Relaxed structures from a DFT study of the reaction O-H* + GaMe3 → O-GaMe2* + CH4 (first ligand exchange) on hydroxylated rutile SnO2(110), with 4.7 terminal OH and 4.7 bridging OH per nm²

They can include metastable forms and reference structures, such as a clean host or a free molecule. Learned potentials proposed many of the starting structures, and made any amorphous part.

A slab (H24O108Sn48), relaxed in r2SCAN+rVV10 with the first 90 atoms held:
180
Lattice="11.7086 0 0 4.0184 10.9974 0 0 0 30" pbc="T T F"
H 0.828 0.143 6.003
H 3.453 1.976 6.006
H 6.062 3.806 6
H 8.692 5.643 6.003
H 11.317 7.475 6.007
H 13.927 9.304 6.001
O 2.922 1.295 6.444
O 5.537 3.125 6.444
O 8.164 4.962 6.444
O 10.786 6.794 6.445
O 13.402 8.622 6.445
O 4.319 10.459 6.444
H 6.565 1.755 6.693
H 9.187 3.588 6.692
H 11.807 5.422 6.694
H 2.718 7.256 6.695
H 5.341 9.089 6.694
H 7.963 10.921 6.693
O 7.095 1.01 7.107
O 9.716 2.843 7.107
O 12.337 4.676 7.109
O 3.249 6.51 7.108
O 5.871 8.343 7.108
O 8.492 10.176 7.108
O 9.669 0.12 8.24
O 12.29 1.953 8.241
O 3.202 3.786 8.242
O 5.824 5.618 8.24
O 8.445 7.452 8.241
O 11.066 9.284 8.242
Sn 2.659 1.777 8.392
Sn 5.279 3.61 8.392
Sn 7.901 5.443 8.391
Sn 10.522 7.275 8.392
Sn 13.143 9.109 8.392
Sn 4.056 10.942 8.392
Sn 8.5 1.793 8.464
Sn 11.122 3.626 8.466
Sn 2.034 5.459 8.466
Sn 4.655 7.292 8.465
Sn 7.277 9.125 8.466
Sn 9.898 10.958 8.466
O 4.719 1.633 8.638
O 7.339 3.466 8.635
O 9.961 5.299 8.638
O 12.582 7.132 8.638
O 3.494 8.965 8.635
O 6.116 10.798 8.637
O 7.262 0.776 9.745
O 9.883 2.609 9.745
O 12.504 4.442 9.746
O 3.417 6.274 9.746
O 6.038 8.107 9.745
O 8.659 9.94 9.746
O 11.658 0.071 10.449
O 2.571 1.904 10.45
O 5.192 3.738 10.449
O 7.813 5.57 10.449
O 10.434 7.403 10.45
O 13.056 9.236 10.45
Sn 1.314 0.911 11.747
O 5.114 1.058 11.712
Sn 3.936 2.744 11.747
O 7.735 2.891 11.712
Sn 6.556 4.577 11.747
O 10.356 4.724 11.713
Sn 9.178 6.41 11.747
O 12.977 6.557 11.713
Sn 11.799 8.243 11.747
O 3.89 8.39 11.713
Sn 14.42 10.076 11.748
O 6.511 10.223 11.714
Sn 7.173 0.904 11.802
Sn 9.794 2.737 11.802
Sn 12.415 4.57 11.802
Sn 3.328 6.403 11.802
Sn 5.949 8.236 11.802
Sn 8.57 10.069 11.802
O 9.226 0.759 11.857
O 11.847 2.592 11.857
O 2.76 4.425 11.858
O 5.381 6.258 11.858
O 8.002 8.091 11.858
O 10.623 9.924 11.857
O 2.657 1.782 13.054
O 5.278 3.615 13.054
O 7.899 5.448 13.054
O 10.52 7.28 13.054
O 13.141 9.114 13.054
O 4.054 10.947 13.054
O 7.12 0.982 13.849
O 9.74 2.813 13.848
O 12.364 4.647 13.849
O 3.271 6.464 13.845
O 5.901 8.304 13.838
O 8.531 10.143 13.843
O 9.636 0.166 15.031
O 12.262 2.001 15.033
O 5.795 5.661 15.038
O 8.418 7.498 15.041
Sn 11.692 0.021 15.099
Sn 2.602 1.849 15.109
Sn 5.227 3.683 15.102
O 3.174 3.828 15.057
Sn 7.849 5.518 15.1
Sn 4.615 7.339 15.128
Sn 10.473 7.353 15.1
Sn 7.247 9.182 15.132
Sn 13.099 9.188 15.114
O 11.046 9.332 15.056
Sn 5.85 0.016 15.154
O 4.663 1.698 15.202
Sn 8.466 1.846 15.159
O 7.286 3.532 15.195
Sn 11.086 3.679 15.153
O 9.907 5.367 15.196
Sn 13.706 5.51 15.162
O 12.533 7.201 15.2
O 3.446 9.024 15.177
O 6.067 10.858 15.172
O 5.988 8.171 16.416
O 8.613 10.007 16.442
O 7.203 0.856 16.46
O 9.829 2.687 16.452
O 12.448 4.521 16.452
O 3.377 6.354 16.454
O 11.604 0.135 17.13
O 2.502 1.951 17.171
O 5.137 3.817 17.163
O 7.748 5.656 17.158
O 10.379 7.488 17.158
O 13.044 9.32 17.182
O 6.482 10.274 18.232
O 5.063 1.115 18.298
O 7.692 2.966 18.265
O 10.309 4.797 18.261
O 12.943 6.631 18.258
O 3.873 8.437 18.325
Sn 3.886 2.784 18.428
Sn 6.523 4.623 18.445
Sn 9.146 6.455 18.435
Sn 5.907 8.307 18.436
Sn 11.778 8.3 18.429
Sn 1.241 0.936 18.473
Sn 7.121 0.98 18.52
Sn 9.745 2.806 18.513
Sn 12.36 4.646 18.508
Sn 3.279 6.465 18.512
Sn 8.522 10.132 18.492
Sn 14.425 10.151 18.503
O 2.728 4.46 18.644
O 9.181 0.807 18.666
O 11.811 2.651 18.655
O 5.368 6.318 18.718
O 7.954 8.117 18.669
O 10.586 9.962 18.672
O 2.675 1.753 19.802
O 5.292 3.574 19.792
O 7.93 5.405 19.799
O 10.549 7.248 19.787
O 13.158 9.074 19.814
O 4.128 10.864 19.766
H 3.178 1.013 20.232
H 5.813 2.82 20.207
H 8.453 4.648 20.206
H 11.067 6.491 20.199
H 13.659 8.332 20.248
H 5.02 9.713 20.353
O 6.762 1.405 20.465
O 9.372 3.231 20.46
O 12.011 5.076 20.455
O 2.867 6.803 20.469
O 5.676 8.922 20.503
O 8.065 10.446 20.458
H 6.531 9.343 20.757
H 7.586 1.685 20.89
H 10.193 3.477 20.908
H 12.837 5.382 20.859
H 3.665 6.877 21.005
H 8.855 10.592 20.994

A slab (C2GaH29O108Sn48), relaxed in r2SCAN+rVV10 with the first 90 atoms held:
188
Lattice="11.7086 0 0 4.0184 10.9974 0 0 0 30" pbc="T T F"
H 0.828 0.143 6.003
H 3.453 1.976 6.006
H 6.062 3.806 6
H 8.692 5.643 6.003
H 11.317 7.475 6.007
H 13.927 9.304 6.001
O 2.922 1.295 6.444
O 5.537 3.125 6.444
O 8.164 4.962 6.444
O 10.786 6.794 6.445
O 13.402 8.622 6.445
O 4.319 10.459 6.444
H 6.565 1.755 6.693
H 9.187 3.588 6.692
H 11.807 5.422 6.694
H 2.718 7.256 6.695
H 5.341 9.089 6.694
H 7.963 10.921 6.693
O 7.095 1.01 7.107
O 9.716 2.843 7.107
O 12.337 4.676 7.109
O 3.249 6.51 7.108
O 5.871 8.343 7.108
O 8.492 10.176 7.108
O 9.669 0.12 8.24
O 12.29 1.953 8.241
O 3.202 3.786 8.242
O 5.824 5.619 8.24
O 8.445 7.452 8.241
O 11.066 9.284 8.242
Sn 2.659 1.777 8.392
Sn 5.279 3.61 8.392
Sn 7.901 5.443 8.391
Sn 10.522 7.275 8.392
Sn 13.143 9.109 8.392
Sn 4.056 10.942 8.392
Sn 8.5 1.793 8.464
Sn 11.122 3.626 8.466
Sn 2.034 5.459 8.466
Sn 4.655 7.292 8.465
Sn 7.277 9.125 8.466
Sn 9.898 10.958 8.466
O 4.719 1.633 8.638
O 7.339 3.466 8.635
O 9.961 5.299 8.638
O 12.582 7.132 8.639
O 3.494 8.965 8.635
O 6.116 10.798 8.637
O 7.262 0.776 9.745
O 9.883 2.609 9.745
O 12.504 4.442 9.746
O 3.417 6.274 9.745
O 6.038 8.107 9.745
O 8.659 9.94 9.746
O 11.658 0.071 10.449
O 2.571 1.904 10.45
O 5.192 3.738 10.449
O 7.813 5.571 10.449
O 10.434 7.403 10.45
O 13.055 9.236 10.45
Sn 1.314 0.911 11.747
O 5.114 1.058 11.712
Sn 3.936 2.744 11.747
O 7.735 2.891 11.712
Sn 6.556 4.577 11.747
O 10.356 4.724 11.713
Sn 9.178 6.41 11.747
O 12.977 6.557 11.713
Sn 11.799 8.243 11.747
O 3.89 8.39 11.713
Sn 14.42 10.076 11.748
O 6.511 10.223 11.714
Sn 7.173 0.905 11.802
Sn 9.794 2.737 11.802
Sn 12.415 4.57 11.802
Sn 3.328 6.403 11.802
Sn 5.949 8.236 11.802
Sn 8.57 10.069 11.803
O 9.226 0.759 11.857
O 11.847 2.592 11.857
O 2.76 4.425 11.857
O 5.381 6.258 11.858
O 8.002 8.091 11.858
O 10.623 9.924 11.857
O 2.657 1.782 13.054
O 5.278 3.615 13.054
O 7.899 5.448 13.054
O 10.52 7.281 13.055
O 13.141 9.114 13.055
O 4.054 10.947 13.054
O 7.121 0.975 13.846
O 9.743 2.81 13.846
O 12.365 4.642 13.846
O 3.281 6.47 13.848
O 5.902 8.303 13.848
O 8.524 10.137 13.849
O 9.643 0.166 15.042
O 12.263 1.997 15.041
O 5.798 5.666 15.048
O 8.417 7.495 15.045
Sn 11.697 0.018 15.102
Sn 2.604 1.848 15.106
Sn 5.228 3.685 15.097
O 3.173 3.827 15.056
Sn 7.851 5.517 15.101
Sn 10.471 7.35 15.099
Sn 13.096 9.186 15.104
O 11.04 9.329 15.057
Sn 5.843 0.013 15.157
O 4.664 1.698 15.192
Sn 8.467 1.846 15.152
O 7.287 3.532 15.187
Sn 11.087 3.677 15.153
O 9.909 5.364 15.187
Sn 13.708 5.511 15.151
O 12.53 7.199 15.192
Sn 4.624 7.347 15.155
O 3.446 9.027 15.179
Sn 7.241 9.175 15.15
O 6.066 10.859 15.184
O 7.206 0.858 16.446
O 12.449 4.522 16.447
O 3.367 6.353 16.447
O 9.831 2.685 16.451
O 5.981 8.201 16.463
O 8.593 10.016 16.456
O 11.628 0.124 17.151
O 2.512 1.939 17.167
O 5.144 3.813 17.151
O 7.764 5.647 17.157
O 10.376 7.473 17.154
O 13.039 9.304 17.16
O 5.06 1.113 18.256
O 7.686 2.956 18.263
O 10.303 4.786 18.272
O 12.933 6.616 18.263
O 3.849 8.443 18.305
Sn 3.903 2.784 18.416
Sn 6.527 4.623 18.435
Sn 9.145 6.455 18.442
Sn 11.777 8.289 18.414
O 6.468 10.269 18.388
Sn 1.259 0.949 18.474
Sn 7.123 0.977 18.503
Sn 9.747 2.804 18.51
Sn 12.365 4.642 18.504
Sn 3.284 6.459 18.496
Sn 5.892 8.311 18.527
Sn 8.541 10.128 18.508
Sn 14.406 10.138 18.464
O 9.188 0.803 18.645
O 2.733 4.454 18.631
O 10.617 9.96 18.612
O 11.822 2.647 18.651
O 5.367 6.301 18.66
O 7.965 8.124 18.693
O 2.69 1.771 19.798
O 5.305 3.571 19.784
O 7.93 5.404 19.801
O 10.555 7.25 19.788
O 13.157 9.069 19.79
O 4.056 10.94 19.782
H 5.835 2.825 20.197
H 8.46 4.656 20.21
H 11.085 6.51 20.206
H 13.672 8.343 20.231
H 3.197 1.06 20.258
O 6.851 1.441 20.452
O 9.484 3.279 20.461
O 12.123 5.122 20.457
O 3.058 6.859 20.457
O 8.442 10.595 20.466
O 5.566 8.55 20.583
H 5.022 7.785 20.843
H 6.279 0.767 20.851
H 8.946 2.6 20.894
H 11.591 4.444 20.897
H 2.512 6.172 20.869
H 8.108 9.854 20.985
Ga 4.629 10.123 21.454
H 13.873 9.914 22.139
H 2.91 0.205 22.172
H 1.571 1.348 22.234
H 14.666 8.349 22.346
C 1.852 0.306 22.401
C 14.799 9.425 22.446
H 1.721 0.095 23.465
H 14.964 9.653 23.501

A slab (C2GaH29O108Sn48), relaxed in r2SCAN+rVV10 with the first 90 atoms held:
188
Lattice="11.7086 0 0 4.0184 10.9974 0 0 0 30" pbc="T T F"
H 0.828 0.143 6.003
H 3.453 1.976 6.006
H 6.062 3.806 6
H 8.692 5.643 6.003
H 11.317 7.475 6.007
H 13.927 9.304 6.001
O 2.922 1.295 6.444
O 5.537 3.125 6.444
O 8.164 4.962 6.444
O 10.786 6.794 6.445
O 13.402 8.622 6.445
O 4.319 10.459 6.444
H 6.565 1.755 6.693
H 9.187 3.588 6.692
H 11.807 5.422 6.694
H 2.718 7.256 6.695
H 5.341 9.089 6.694
H 7.963 10.921 6.693
O 7.095 1.01 7.107
O 9.716 2.843 7.107
O 12.337 4.676 7.109
O 3.249 6.51 7.108
O 5.871 8.343 7.108
O 8.492 10.176 7.108
O 9.669 0.12 8.24
O 12.29 1.953 8.241
O 3.202 3.786 8.242
O 5.824 5.619 8.24
O 8.445 7.452 8.241
O 11.066 9.284 8.242
Sn 2.659 1.777 8.392
Sn 5.279 3.61 8.392
Sn 7.901 5.443 8.391
Sn 10.522 7.275 8.392
Sn 13.143 9.109 8.392
Sn 4.056 10.942 8.392
Sn 8.5 1.793 8.464
Sn 11.122 3.626 8.466
Sn 2.034 5.459 8.466
Sn 4.655 7.292 8.465
Sn 7.277 9.125 8.466
Sn 9.898 10.958 8.466
O 4.719 1.633 8.638
O 7.339 3.466 8.635
O 9.961 5.299 8.638
O 12.582 7.132 8.639
O 3.494 8.965 8.635
O 6.116 10.798 8.637
O 7.262 0.776 9.745
O 9.883 2.609 9.745
O 12.504 4.442 9.746
O 3.417 6.274 9.745
O 6.038 8.107 9.745
O 8.659 9.94 9.746
O 11.658 0.071 10.449
O 2.571 1.904 10.45
O 5.192 3.738 10.449
O 7.813 5.571 10.449
O 10.434 7.403 10.45
O 13.055 9.236 10.45
Sn 1.314 0.911 11.747
O 5.114 1.058 11.712
Sn 3.936 2.744 11.747
O 7.735 2.891 11.712
Sn 6.556 4.577 11.747
O 10.356 4.724 11.713
Sn 9.178 6.41 11.747
O 12.977 6.557 11.713
Sn 11.799 8.243 11.747
O 3.89 8.39 11.713
Sn 14.42 10.076 11.748
O 6.511 10.223 11.714
Sn 7.173 0.905 11.802
Sn 9.794 2.737 11.802
Sn 12.415 4.57 11.802
Sn 3.328 6.403 11.802
Sn 5.949 8.236 11.802
Sn 8.57 10.069 11.803
O 9.226 0.759 11.857
O 11.847 2.592 11.857
O 2.76 4.425 11.857
O 5.381 6.258 11.858
O 8.002 8.091 11.858
O 10.623 9.924 11.857
O 2.657 1.782 13.054
O 5.278 3.615 13.054
O 7.899 5.448 13.054
O 10.52 7.281 13.055
O 13.141 9.114 13.055
O 4.054 10.947 13.054
O 7.121 0.975 13.847
O 9.743 2.81 13.846
O 12.364 4.642 13.845
O 3.28 6.471 13.847
O 5.902 8.304 13.847
O 8.524 10.138 13.849
O 9.643 0.166 15.043
O 12.262 1.997 15.04
O 5.798 5.666 15.047
O 8.417 7.496 15.044
Sn 11.696 0.018 15.103
Sn 2.604 1.848 15.104
Sn 5.228 3.686 15.096
O 3.173 3.827 15.055
Sn 7.851 5.517 15.101
Sn 10.471 7.35 15.099
Sn 7.242 9.175 15.15
Sn 13.096 9.187 15.105
O 11.04 9.33 15.057
Sn 5.843 0.013 15.158
O 4.664 1.698 15.191
Sn 8.466 1.846 15.153
O 7.287 3.532 15.188
Sn 11.087 3.677 15.153
O 9.909 5.364 15.188
Sn 13.707 5.511 15.15
O 12.53 7.199 15.193
Sn 4.624 7.347 15.153
O 3.445 9.028 15.181
O 6.065 10.858 15.184
O 7.209 0.855 16.447
O 12.449 4.522 16.447
O 3.367 6.353 16.445
O 9.831 2.685 16.451
O 5.982 8.198 16.46
O 8.593 10.015 16.457
O 5.144 3.814 17.148
O 11.627 0.127 17.154
O 2.511 1.94 17.164
O 7.764 5.649 17.158
O 10.376 7.476 17.156
O 13.036 9.309 17.163
O 5.062 1.114 18.249
O 7.687 2.956 18.261
O 10.303 4.787 18.272
O 12.932 6.618 18.264
O 3.847 8.444 18.3
Sn 3.902 2.786 18.412
Sn 6.528 4.622 18.433
Sn 9.145 6.457 18.444
Sn 11.775 8.291 18.416
O 6.465 10.266 18.382
Sn 1.261 0.951 18.476
Sn 7.123 0.978 18.504
Sn 9.747 2.805 18.511
Sn 12.364 4.644 18.505
Sn 3.283 6.46 18.493
Sn 5.892 8.307 18.521
Sn 8.537 10.13 18.511
Sn 14.408 10.14 18.468
O 2.732 4.455 18.63
O 10.611 9.961 18.628
O 9.189 0.804 18.65
O 11.822 2.648 18.653
O 5.365 6.299 18.652
O 7.966 8.127 18.697
O 2.7 1.762 19.792
O 5.304 3.572 19.781
O 7.929 5.404 19.8
O 10.557 7.25 19.789
O 13.157 9.07 19.791
O 4.066 10.939 19.79
H 3.233 1.031 20.205
H 5.834 2.827 20.195
H 8.459 4.657 20.21
H 11.086 6.508 20.207
H 13.671 8.346 20.234
O 6.85 1.448 20.452
O 9.482 3.28 20.461
O 12.124 5.125 20.456
O 3.065 6.859 20.456
O 8.403 10.648 20.46
O 5.554 8.526 20.574
H 5.002 7.762 20.822
H 6.274 0.779 20.855
H 8.945 2.6 20.894
H 11.6 4.444 20.901
H 2.527 6.17 20.872
H 8.013 9.955 21.006
Ga 4.627 10.096 21.451
H 2.702 0.666 22.028
H 13.862 9.955 22.13
H 14.61 8.368 22.338
C 14.773 9.44 22.436
C 1.907 0.109 22.511
H 1.328 0.816 23.111
H 6.385 10.4 23.208
H 14.946 9.663 23.491

A slab (C2GaH29O108Sn48), relaxed in r2SCAN+rVV10 with the first 90 atoms held:
188
Lattice="11.7086 0 0 4.0184 10.9974 0 0 0 30" pbc="T T F"
H 0.828 0.143 6.003
H 3.453 1.976 6.006
H 6.062 3.806 6
H 8.692 5.643 6.003
H 11.317 7.475 6.007
H 13.927 9.304 6.001
O 2.922 1.295 6.444
O 5.537 3.125 6.444
O 8.164 4.962 6.444
O 10.786 6.794 6.445
O 13.402 8.622 6.445
O 4.319 10.459 6.444
H 6.565 1.755 6.693
H 9.187 3.588 6.692
H 11.807 5.422 6.694
H 2.718 7.256 6.695
H 5.341 9.089 6.694
H 7.963 10.921 6.693
O 7.095 1.01 7.107
O 9.716 2.843 7.107
O 12.337 4.676 7.109
O 3.249 6.51 7.108
O 5.871 8.343 7.108
O 8.492 10.176 7.108
O 9.669 0.12 8.24
O 12.29 1.953 8.241
O 3.202 3.786 8.242
O 5.824 5.619 8.24
O 8.445 7.452 8.241
O 11.066 9.284 8.242
Sn 2.659 1.777 8.392
Sn 5.279 3.61 8.392
Sn 7.901 5.443 8.391
Sn 10.522 7.275 8.392
Sn 13.143 9.109 8.392
Sn 4.056 10.942 8.392
Sn 8.5 1.793 8.464
Sn 11.122 3.626 8.466
Sn 2.034 5.459 8.466
Sn 4.655 7.292 8.465
Sn 7.277 9.125 8.466
Sn 9.898 10.958 8.466
O 4.719 1.633 8.638
O 7.339 3.466 8.635
O 9.961 5.299 8.638
O 12.582 7.132 8.639
O 3.494 8.965 8.635
O 6.116 10.798 8.637
O 7.262 0.776 9.745
O 9.883 2.609 9.745
O 12.504 4.442 9.746
O 3.417 6.274 9.745
O 6.038 8.107 9.745
O 8.659 9.94 9.746
O 11.658 0.071 10.449
O 2.571 1.904 10.45
O 5.192 3.738 10.449
O 7.813 5.571 10.449
O 10.434 7.403 10.45
O 13.055 9.236 10.45
Sn 1.314 0.911 11.747
O 5.114 1.058 11.712
Sn 3.936 2.744 11.747
O 7.735 2.891 11.712
Sn 6.556 4.577 11.747
O 10.356 4.724 11.713
Sn 9.178 6.41 11.747
O 12.977 6.557 11.713
Sn 11.799 8.243 11.747
O 3.89 8.39 11.713
Sn 14.42 10.076 11.748
O 6.511 10.223 11.714
Sn 7.173 0.905 11.802
Sn 9.794 2.737 11.802
Sn 12.415 4.57 11.802
Sn 3.328 6.403 11.802
Sn 5.949 8.236 11.802
Sn 8.57 10.069 11.803
O 9.226 0.759 11.857
O 11.847 2.592 11.857
O 2.76 4.425 11.857
O 5.381 6.258 11.858
O 8.002 8.091 11.858
O 10.623 9.924 11.857
O 2.657 1.782 13.054
O 5.278 3.615 13.054
O 7.899 5.448 13.054
O 10.52 7.281 13.055
O 13.141 9.114 13.055
O 4.054 10.947 13.054
O 7.122 0.977 13.847
O 9.744 2.81 13.849
O 12.359 4.642 13.846
O 3.279 6.479 13.844
O 5.902 8.309 13.85
O 8.518 10.138 13.85
O 9.641 0.166 15.044
O 12.263 2.002 15.042
O 3.174 3.829 15.039
O 5.796 5.664 15.044
O 8.418 7.496 15.049
O 11.04 9.328 15.045
Sn 11.695 0.022 15.099
Sn 2.607 1.852 15.102
Sn 5.227 3.686 15.1
Sn 7.849 5.519 15.101
Sn 13.706 5.509 15.14
Sn 10.47 7.352 15.099
Sn 13.092 9.186 15.101
Sn 5.844 0.012 15.152
O 4.666 1.699 15.193
Sn 8.465 1.847 15.156
O 7.286 3.532 15.191
Sn 11.086 3.68 15.16
O 9.909 5.365 15.191
O 12.531 7.198 15.195
Sn 4.625 7.349 15.153
O 3.441 9.031 15.188
Sn 7.24 9.177 15.168
O 6.063 10.864 15.187
O 3.365 6.337 16.432
O 7.21 0.85 16.451
O 9.83 2.689 16.456
O 12.452 4.531 16.456
O 5.981 8.18 16.466
O 8.617 10.009 16.452
O 11.607 0.152 17.148
O 2.511 1.986 17.159
O 5.137 3.814 17.156
O 7.764 5.642 17.157
O 10.389 7.471 17.158
O 13.001 9.315 17.161
O 3.808 8.434 18.24
O 6.469 10.292 18.227
O 5.065 1.119 18.265
O 7.684 2.953 18.264
O 10.312 4.79 18.279
O 12.945 6.63 18.313
Sn 1.28 0.953 18.446
Sn 3.902 2.788 18.433
Sn 6.524 4.624 18.437
Sn 9.142 6.461 18.439
Sn 11.761 8.299 18.433
Sn 14.395 10.133 18.433
Sn 7.124 0.976 18.508
Sn 9.745 2.811 18.514
Sn 12.369 4.641 18.516
Sn 3.289 6.465 18.469
Sn 5.886 8.321 18.541
Sn 8.515 10.14 18.509
O 9.201 0.804 18.658
O 11.822 2.636 18.668
O 2.74 4.473 18.667
O 5.35 6.294 18.66
O 7.973 8.131 18.675
O 10.592 9.966 18.665
O 2.689 1.747 19.796
O 5.306 3.57 19.792
O 7.936 5.402 19.79
O 10.554 7.246 19.796
O 13.141 9.118 19.801
O 4.108 10.866 19.777
H 3.219 0.997 20.207
H 5.837 2.827 20.208
H 8.465 4.654 20.206
H 11.084 6.505 20.211
H 4.665 10.06 20.159
H 13.645 8.413 20.267
O 5.496 8.801 20.429
O 6.869 1.461 20.457
O 9.478 3.292 20.461
O 12.141 5.13 20.469
O 3.088 6.908 20.487
O 8.232 10.618 20.456
H 6.357 0.776 20.91
H 8.943 2.614 20.898
H 11.63 4.447 20.927
H 2.547 6.233 20.925
H 7.663 9.952 20.87
Ga 4.612 7.733 21.707
H 5.189 5.253 21.895
H 6.658 6.227 21.873
H 14.723 9.707 22.159
C 5.643 6.174 22.267
C 3.494 8.942 22.772
H 14.424 8.391 23.304
H 5.697 6.111 23.355
H 4.103 9.454 23.52

A slab (C2GaH29O108Sn48), relaxed in r2SCAN+rVV10 with the first 90 atoms held:
188
Lattice="11.7086 0 0 4.0184 10.9974 0 0 0 30" pbc="T T F"
H 0.828 0.143 6.003
H 3.453 1.976 6.006
H 6.062 3.806 6
H 8.692 5.643 6.003
H 11.317 7.475 6.007
H 13.927 9.304 6.001
O 2.922 1.295 6.444
O 5.537 3.125 6.444
O 8.164 4.962 6.444
O 10.786 6.794 6.445
O 13.402 8.622 6.445
O 4.319 10.459 6.444
H 6.565 1.755 6.693
H 9.187 3.588 6.692
H 11.807 5.422 6.694
H 2.718 7.256 6.695
H 5.341 9.089 6.694
H 7.963 10.921 6.693
O 7.095 1.01 7.107
O 9.716 2.843 7.107
O 12.337 4.676 7.109
O 3.249 6.51 7.108
O 5.871 8.343 7.108
O 8.492 10.176 7.108
O 9.669 0.12 8.24
O 12.29 1.953 8.241
O 3.202 3.786 8.242
O 5.824 5.618 8.24
O 8.445 7.452 8.241
O 11.066 9.284 8.242
Sn 2.659 1.777 8.392
Sn 5.279 3.61 8.392
Sn 7.901 5.443 8.391
Sn 10.522 7.275 8.392
Sn 13.143 9.109 8.392
Sn 4.056 10.942 8.392
Sn 8.5 1.793 8.464
Sn 11.122 3.626 8.466
Sn 2.034 5.459 8.466
Sn 4.655 7.292 8.465
Sn 7.277 9.125 8.466
Sn 9.898 10.958 8.466
O 4.719 1.633 8.638
O 7.339 3.466 8.635
O 9.961 5.299 8.638
O 12.582 7.132 8.638
O 3.494 8.965 8.635
O 6.116 10.798 8.637
O 7.262 0.776 9.745
O 9.883 2.609 9.745
O 12.504 4.442 9.746
O 3.417 6.274 9.746
O 6.038 8.107 9.745
O 8.659 9.94 9.746
O 11.658 0.071 10.449
O 2.571 1.904 10.45
O 5.192 3.738 10.449
O 7.813 5.57 10.449
O 10.434 7.403 10.45
O 13.056 9.236 10.45
Sn 1.314 0.911 11.747
O 5.114 1.058 11.712
Sn 3.936 2.744 11.747
O 7.735 2.891 11.712
Sn 6.556 4.577 11.747
O 10.356 4.724 11.713
Sn 9.178 6.41 11.747
O 12.977 6.557 11.713
Sn 11.799 8.243 11.747
O 3.89 8.39 11.713
Sn 14.42 10.076 11.748
O 6.511 10.223 11.714
Sn 7.173 0.904 11.802
Sn 9.794 2.737 11.802
Sn 12.415 4.57 11.802
Sn 3.328 6.403 11.802
Sn 5.949 8.236 11.802
Sn 8.57 10.069 11.802
O 9.226 0.759 11.857
O 11.847 2.592 11.857
O 2.76 4.425 11.858
O 5.381 6.258 11.858
O 8.002 8.091 11.858
O 10.623 9.924 11.857
O 2.657 1.782 13.054
O 5.278 3.615 13.054
O 7.899 5.448 13.054
O 10.52 7.28 13.054
O 13.141 9.114 13.054
O 4.054 10.947 13.054
O 7.127 0.972 13.849
O 9.742 2.807 13.846
O 12.365 4.643 13.846
O 3.278 6.476 13.845
O 5.903 8.303 13.848
O 8.523 10.136 13.848
O 12.264 1.999 15.042
O 3.176 3.83 15.04
O 8.42 7.499 15.048
O 11.038 9.328 15.044
Sn 11.699 0.021 15.104
O 9.643 0.165 15.057
Sn 2.609 1.851 15.101
Sn 5.226 3.681 15.105
Sn 7.85 5.518 15.097
O 5.795 5.66 15.056
Sn 10.473 7.349 15.101
Sn 13.092 9.183 15.099
Sn 5.844 0.01 15.151
O 4.669 1.694 15.183
Sn 8.465 1.846 15.157
O 7.285 3.531 15.192
Sn 11.088 3.678 15.152
O 9.909 5.365 15.186
Sn 13.709 5.51 15.152
O 12.531 7.197 15.186
Sn 4.621 7.344 15.15
O 3.443 9.031 15.192
Sn 7.246 9.18 15.155
O 6.067 10.86 15.179
O 9.828 2.691 16.445
O 12.453 4.518 16.45
O 3.362 6.355 16.446
O 5.989 8.186 16.447
O 7.196 0.851 16.456
O 8.603 10.033 16.463
O 2.541 1.957 17.149
O 11.642 0.139 17.16
O 5.134 3.772 17.167
O 7.766 5.646 17.15
O 10.385 7.48 17.157
O 12.998 9.305 17.154
O 7.682 2.945 18.256
O 10.308 4.788 18.263
O 12.925 6.619 18.271
O 3.847 8.449 18.264
O 6.47 10.276 18.304
O 5.072 1.105 18.388
Sn 6.524 4.617 18.415
Sn 9.149 6.455 18.435
Sn 11.767 8.288 18.442
Sn 14.398 10.121 18.414
Sn 1.301 0.973 18.463
Sn 7.144 0.963 18.509
Sn 3.88 2.782 18.473
Sn 9.745 2.81 18.502
Sn 12.369 4.637 18.509
Sn 3.278 6.475 18.504
Sn 5.906 8.292 18.496
Sn 8.514 10.143 18.528
O 9.22 0.796 18.612
O 11.81 2.636 18.644
O 2.735 4.48 18.65
O 5.354 6.287 18.631
O 7.989 8.133 18.659
O 10.587 9.957 18.694
O 2.659 1.776 19.78
O 5.31 3.606 19.797
O 7.927 5.402 19.783
O 10.553 7.236 19.8
O 13.178 9.082 19.787
O 4.071 10.903 19.79
H 8.458 4.656 20.196
H 11.083 6.488 20.209
H 13.709 8.34 20.204
H 4.585 10.179 20.232
H 5.816 2.895 20.259
O 7.047 1.431 20.467
O 9.47 3.275 20.451
O 12.106 5.112 20.461
O 3.032 6.957 20.456
O 5.682 8.692 20.458
O 8.185 10.382 20.584
H 8.894 2.602 20.848
H 7.637 9.619 20.841
H 11.571 4.433 20.895
H 2.5 6.279 20.896
H 5.14 8.005 20.872
H 6.716 0.691 20.988
Ga 3.231 0.96 21.452
H 0.773 0.799 22.155
H 5.531 2.052 22.159
H 4.179 3.179 22.25
H 5.536 10.203 22.314
C 1.685 0.273 22.441
C 4.474 2.139 22.401
H 1.865 0.468 23.5
H 4.358 1.914 23.464
